Relaxed structures: AlP0.0625Sb0.9375/In0.4375Ga0.5625P0.4375Sb0.5625 on GaSb(001)

Each layer is strained to the substrate's lattice, and an alloy is one quasirandom cell.

Bulk In0.4375Ga0.5625P0.4375Sb0.5625, strained in its (001) plane (9 Ga, 7 In, 7 P and 9 Sb atoms), relaxed in r2SCAN+rVV10:
32
Lattice="8.6394 0 0 0 8.6394 0 0 0 11.7477" pbc="T T T"
In 8.612 4.324 0.551
Ga 4.36 4.085 0.701
Ga 8.605 0.069 0.752
Ga 4.353 0.176 0.885
P 2.134 0.166 2.024
P 6.499 0.068 2.138
Sb 2.216 4.175 2.141
Sb 6.429 4.304 2.277
In 2.212 6.659 3.431
Ga 6.425 6.721 3.511
Ga 2.031 1.981 3.571
Ga 6.598 1.966 3.626
P 0.021 2.027 4.877
Sb 8.566 6.518 4.992
Sb 4.287 2.072 5.065
Sb 4.382 6.567 5.19
In 8.607 4.089 6.379
In 0.108 0.145 6.601
Ga 4.362 4.274 6.569
Ga 4.174 0.052 6.747
P 2.209 0.072 8.079
Sb 6.406 0.134 8.13
Sb 2.189 4.305 8.062
Sb 6.459 4.155 8.186
In 2.067 6.661 9.594
In 2.192 2.039 9.723
In 6.603 6.516 9.686
Ga 6.454 2.078 9.843
P 8.544 2.023 11.056
P 4.419 2.08 11.153
P 0.033 6.674 11.155
Sb 4.311 6.501 11.268

A superlattice of the two layers (24 Al, 15 Ga, 9 In, 12 P and 36 Sb atoms), relaxed in r2SCAN:
96
Lattice="8.6394 0 0 0 8.6394 0 0 0 36.0119" pbc="T T T"
Al 0.011 4.117 0.596
Al 4.332 4.292 0.701
Al 0.138 0.126 0.836
Al 4.167 0.029 0.998
Sb 2.137 4.297 2.203
Sb 6.519 4.264 2.214
P 2.115 0.032 2.294
Sb 6.512 0.036 2.301
Al 2.119 6.621 3.631
Al 2.152 2.029 3.681
Al 6.516 6.459 3.748
Al 6.483 2.167 3.844
Sb 4.29 6.491 5.223
Sb 4.277 2.145 5.304
Sb 0.038 2.15 5.319
Sb 0.028 6.492 5.294
Al 0.02 4.327 6.848
Al 4.292 4.338 6.819
Al 4.315 8.619 6.841
Al 8.638 8.636 6.868
Sb 2.162 4.327 8.401
Sb 6.471 4.327 8.404
Sb 2.163 8.634 8.409
Sb 6.47 8.637 8.409
Al 2.156 2.17 9.946
Al 2.155 6.473 9.949
Al 6.474 2.147 9.982
Al 6.475 6.498 9.987
Sb 0.021 2.147 11.535
Sb 4.289 2.158 11.524
Sb 0.023 6.498 11.527
Sb 4.288 6.492 11.52
Al 4.151 0.002 13.089
Al 0.007 4.331 13.063
Al 4.304 4.329 13.062
Al 0.156 8.634 13.124
P 2.175 -0.001 14.508
Sb 6.451 8.626 14.467
Sb 2.157 4.332 14.635
Sb 6.474 4.344 14.614
Al 2.169 1.955 15.957
Al 6.465 2.096 16.044
Al 2.184 6.698 15.984
Al 6.442 6.56 16.117
Sb 0.008 1.999 17.514
Sb 0.024 6.682 17.547
Sb 4.306 2.077 17.568
Sb 4.28 6.564 17.672
Ga 4.307 4.27 19.029
In 8.627 4.331 18.999
Ga 8.623 0.038 19.29
Ga 4.32 0.061 19.295
P 2.149 0.116 20.533
P 6.469 0.032 20.597
Sb 2.229 4.215 20.591
Sb 6.386 4.311 20.654
Ga 2.068 1.998 22.019
In 2.203 6.637 21.976
Ga 6.411 6.683 21.976
Ga 6.558 1.973 22.055
P 0.015 2.038 23.303
Sb 8.535 6.51 23.491
Sb 4.29 2.072 23.556
Sb 4.394 6.556 23.695
In 8.599 4.071 24.867
In 0.1 0.162 25.067
Ga 4.366 4.268 25.073
Ga 4.182 0.048 25.244
P 2.207 0.071 26.567
Sb 6.41 0.139 26.635
Sb 2.188 4.299 26.557
Sb 6.46 4.15 26.692
In 2.078 6.659 28.101
In 2.203 2.035 28.229
In 6.604 6.516 28.196
Ga 6.454 2.079 28.355
P 8.55 2.02 29.554
P 4.428 2.084 29.69
P 0.04 6.673 29.661
Sb 4.318 6.498 29.808
In 8.62 4.317 30.798
Ga 8.619 0.076 31.009
Ga 4.372 4.08 31.016
Ga 4.37 0.182 31.182
P 2.116 0.183 32.3
P 6.55 0.072 32.432
Sb 2.197 4.16 32.428
Sb 6.474 4.297 32.575
In 2.176 6.665 33.677
Ga 6.496 6.723 33.809
Ga 2.003 1.973 33.889
Ga 6.659 1.959 33.95
P 0.045 2.033 35.339
Sb 4.3 2.043 35.301
Sb 8.611 6.528 35.363
Sb 4.375 6.592 35.377
